Relaxed structures: Sb(0001) on TaN(10−10) (tungsten carbide structure)

The metal film is strained to fit the substrate, and the learned potential PET-MAD placed it. DFT then relaxed the substrate's upper half and the film's two nearest planes, with the rest of the film rigid.

The substrate's slab alone (48 N and 48 Ta atoms), relaxed in r2SCAN+rVV10:
96
Lattice="-8.7895 0 0 2.9298 -11.5201 0 0 0 31.6521" pbc="T T F"
N -5.885 -8.658 5.5
N -2.955 -8.658 5.5
N -0.025 -8.658 5.5
N -5.885 -5.778 5.5
N -2.955 -5.778 5.5
N -0.025 -5.778 5.5
N -5.885 -2.898 5.5
N -2.955 -2.898 5.5
N -0.025 -2.898 5.5
N -5.885 -0.018 5.5
N -2.955 -0.018 5.5
N -0.025 -0.018 5.5
Ta -4.418 -10.097 5.959
Ta -1.488 -10.097 5.959
Ta 1.441 -10.097 5.959
Ta -4.418 -7.217 5.959
Ta -1.488 -7.217 5.959
Ta 1.441 -7.217 5.959
Ta -7.348 -4.337 5.959
Ta -4.418 -4.337 5.959
Ta -1.488 -4.337 5.959
Ta -7.348 -1.457 5.959
Ta -4.418 -1.457 5.959
Ta -1.488 -1.457 5.959
Ta -5.859 -8.641 8.303
Ta -2.93 -8.641 8.303
Ta 0 -8.641 8.303
Ta -5.859 -5.761 8.303
Ta -2.93 -5.761 8.303
Ta 0 -5.761 8.303
Ta -5.859 -2.881 8.303
Ta -2.93 -2.881 8.303
Ta 0 -2.881 8.303
Ta -5.859 -0.001 8.303
Ta -2.93 -0.001 8.303
Ta 0 -0.001 8.303
N -4.395 -10.08 9.175
N -1.465 -10.08 9.175
N 1.465 -10.08 9.175
N -4.395 -7.2 9.175
N -1.465 -7.2 9.175
N 1.465 -7.2 9.175
N -7.324 -4.32 9.175
N -4.395 -4.32 9.175
N -1.465 -4.32 9.175
N -7.325 -1.44 9.175
N -4.395 -1.44 9.175
N -1.465 -1.44 9.175
Ta -4.395 -8.64 10.866
Ta -1.465 -8.64 10.866
Ta 1.465 -8.64 10.866
Ta -4.395 -5.76 10.866
Ta -1.465 -5.76 10.866
Ta 1.465 -5.76 10.866
Ta -7.325 -2.88 10.866
Ta -4.395 -2.88 10.866
Ta -1.465 -2.88 10.866
Ta -7.324 0 10.866
Ta -4.395 0 10.866
Ta -1.465 0 10.866
N -5.859 -10.08 11.704
N -2.929 -10.08 11.704
N 0 -10.08 11.704
N -5.859 -7.2 11.704
N -2.929 -7.2 11.704
N 0 -7.2 11.704
N -5.859 -4.32 11.704
N -2.929 -4.32 11.704
N 0 -4.32 11.704
N -5.859 -1.44 11.704
N -2.929 -1.44 11.704
N 0 -1.44 11.704
Ta -5.859 -8.641 13.458
Ta -2.929 -8.641 13.458
Ta 0 -8.641 13.458
Ta -5.859 -5.761 13.458
Ta -2.93 -5.761 13.458
Ta 0 -5.761 13.458
Ta -5.859 -2.881 13.458
Ta -2.929 -2.881 13.458
Ta 0 -2.881 13.458
Ta -5.859 -0.001 13.458
Ta -2.929 -0.001 13.458
Ta 0 -0.001 13.458
N -4.395 -10.081 14.061
N -1.465 -10.081 14.061
N 1.465 -10.081 14.061
N -4.395 -7.201 14.061
N -1.465 -7.201 14.061
N 1.465 -7.201 14.061
N -7.324 -4.321 14.061
N -4.395 -4.321 14.061
N -1.465 -4.321 14.061
N -7.324 -1.44 14.061
N -4.395 -1.44 14.061
N -1.465 -1.44 14.061

The strained film alone (36 Sb atoms), relaxed in r2SCAN+rVV10:
36
Lattice="-8.7895 0 0 2.9298 -11.5201 0 0 0 31.6521" pbc="T T F"
Sb -4.098 -10.065 16.366
Sb 0.297 -10.065 16.366
Sb -6.54 -6.225 16.366
Sb -2.145 -6.225 16.366
Sb -4.586 -2.385 16.366
Sb -0.192 -2.385 16.366
Sb -6.348 -8.773 17.843
Sb -1.953 -8.773 17.843
Sb -4.395 -4.933 17.843
Sb 0 -4.933 17.843
Sb -6.836 -1.093 17.843
Sb -2.441 -1.093 17.843
Sb -1.678 -11.333 20.1
Sb 2.716 -11.333 20.1
Sb -4.12 -7.493 20.1
Sb 0.275 -7.493 20.1
Sb -6.561 -3.653 20.1
Sb -2.167 -3.653 20.1
Sb -3.957 -10.053 21.61
Sb 0.438 -10.053 21.61
Sb -6.399 -6.213 21.61
Sb -2.004 -6.213 21.61
Sb -4.445 -2.373 21.61
Sb -0.051 -2.373 21.61
Sb -6.236 -8.773 23.881
Sb -1.841 -8.773 23.881
Sb -4.283 -4.933 23.881
Sb 0.112 -4.933 23.881
Sb -6.724 -1.093 23.881
Sb -2.329 -1.093 23.881
Sb -1.678 -11.333 25.391
Sb 2.716 -11.333 25.391
Sb -4.12 -7.493 25.391
Sb 0.275 -7.493 25.391
Sb -6.561 -3.653 25.391
Sb -2.167 -3.653 25.391
